Relaxed crystal structures

Zn2CoF6 (R-3m), relaxed in r2SCAN+U:
{"group": "R-3m", "cell": {"a": 3.145, "c": 38.467}, "sites": [["Zn", "6c", 0, 0, 0.443], ["Co", "3a", 0, 0, 0], ["F", "6c", 0, 0, 0.085], ["F", "6c", 0, 0, 0.1989], ["F", "6c", 0, 0, 0.3087]]}

Zn2CoF6 (P42/mnm), relaxed in r2SCAN+U:
{"group": "P4_2/mnm", "cell": {"a": 4.698, "c": 9.448}, "sites": [["Co", "2a", 0, 0, 0], ["Zn", "4e", 0, 0, 0.3332], ["F", "4f", 0.3042, 0.3042, 0], ["F", "8j", 0.3034, 0.3034, 0.3321]]}

Zn2CoF6 (Pbcn), relaxed in r2SCAN+U:
{"group": "Pbcn", "cell": {"a": 13.863, "b": 5.701, "c": 5.2}, "sites": [["Co", "4c", 0, 0.1527, 0.25], ["Zn", "8d", 0.3331, 0.1556, 0.2476], ["F", "8d", 0.0899, 0.3865, 0.418], ["F", "8d", 0.423, 0.3826, 0.4151], ["F", "8d", 0.7555, 0.385, 0.4218]]}

Zn2CoF6 (C2), relaxed in r2SCAN+U:
{"group": "C2", "cell": {"a": 29.371, "b": 3.98, "c": 3.98, "beta": 97.13}, "sites": [["Zn", "4c", 0.0416, 0, 0.2875], ["Zn", "4c", 0.2084, 0.4802, 0.9601], ["Co", "4c", 0.125, 0.4988, 0.3826], ["F", "4c", 0.0288, 0.0009, 0.7761], ["F", "4c", 0.0543, 0.5007, 0.2917], ["F", "4c", 0.1121, 0.9999, 0.3881], ["F", "4c", 0.1379, 0.5161, 0.8956], ["F", "4c", 0.1957, 0.4726, 0.4494], ["F", "4c", 0.2212, 0.9806, 0.9736]]}

Zn2CoF6 (Cmmm), relaxed in r2SCAN+U:
{"group": "Cmmm", "cell": {"a": 19.929, "b": 6.642, "c": 3.151}, "sites": [["Co", "2a", 0, 0, 0], ["Co", "2c", 0.5, 0, 0.5], ["Zn", "4g", 0.3335, 0, 0], ["Zn", "4h", 0.1672, 0, 0.5], ["F", "4g", 0.1017, 0, 0], ["F", "4g", 0.2325, 0, 0], ["F", "4g", 0.4342, 0, 0], ["F", "4j", 0, 0.1961, 0.5], ["F", "8q", 0.3333, 0.1967, 0.5]]}

Zn2CoF6 (P-421m), relaxed in r2SCAN+U:
{"group": "P-42_1m", "cell": {"a": 4.697, "c": 37.815}, "sites": [["Co", "2c", 0, 0.5, 0.0211], ["Co", "2c", 0, 0.5, 0.9367], ["Co", "2c", 0, 0.5, 0.1056], ["Co", "2c", 0, 0.5, 0.8523], ["Zn", "2c", 0, 0.5, 0.1896], ["Zn", "2c", 0, 0.5, 0.769], ["Zn", "2c", 0, 0.5, 0.2723], ["Zn", "2c", 0, 0.5, 0.6863], ["Zn", "2c", 0, 0.5, 0.3551], ["Zn", "2c", 0, 0.5, 0.6035], ["Zn", "2c", 0, 0.5, 0.4379], ["Zn", "2c", 0, 0.5, 0.5207], ["F", "4e", 0.3045, 0.8045, 0.0211], ["F", "4e", 0.3045, 0.8045, 0.9366], ["F", "4e", 0.3044, 0.8044, 0.1055], ["F", "4e", 0.3045, 0.8045, 0.8521], ["F", "4e", 0.3034, 0.8034, 0.1896], ["F", "4e", 0.3033, 0.8033, 0.7691], ["F", "4e", 0.3032, 0.8032, 0.2724], ["F", "4e", 0.3032, 0.8032, 0.6863], ["F", "4e", 0.3032, 0.8032, 0.3551], ["F", "4e", 0.3032, 0.8032, 0.6035], ["F", "4e", 0.3032, 0.8032, 0.4379], ["F", "4e", 0.3032, 0.8032, 0.5207]]}

ZnF2 (Pbcn), relaxed in r2SCAN+U:
{"group": "Pbcn", "cell": {"a": 4.673, "b": 5.66, "c": 5.139}, "sites": [["Zn", "4c", 0, 0.1618, 0.25], ["F", "8d", 0.2315, 0.1123, 0.9196]]}

Zn2CoF6 (P42/mnm), relaxed in r2SCAN+U+rVV10:
{"group": "P4_2/mnm", "cell": {"a": 4.675, "c": 9.434}, "sites": [["Co", "2a", 0, 0, 0], ["Zn", "4e", 0, 0, 0.3332], ["F", "4f", 0.304, 0.304, 0], ["F", "8j", 0.3031, 0.3031, 0.3321]]}

Zn2CoF6 (Pbcn), relaxed in r2SCAN+U+rVV10:
{"group": "Pbcn", "cell": {"a": 13.779, "b": 5.681, "c": 5.185}, "sites": [["Co", "4c", 0, 0.153, 0.25], ["Zn", "8d", 0.3331, 0.156, 0.2475], ["F", "8d", 0.0894, 0.3877, 0.4184], ["F", "8d", 0.4225, 0.3837, 0.4156], ["F", "8d", 0.7549, 0.3865, 0.4225]]}
